Relaxed crystal structures

Zr2FeGa8 (P4/mmm), relaxed in r2SCAN:
{"group": "P4/mmm", "cell": {"a": 4.093, "c": 10.806}, "sites": [["Zr", "2g", 0, 0, 0.3118], ["Fe", "1a", 0, 0, 0], ["Ga", "2e", 0, 0.5, 0.5], ["Ga", "2h", 0.5, 0.5, 0.3095], ["Ga", "4i", 0, 0.5, 0.1208]]}
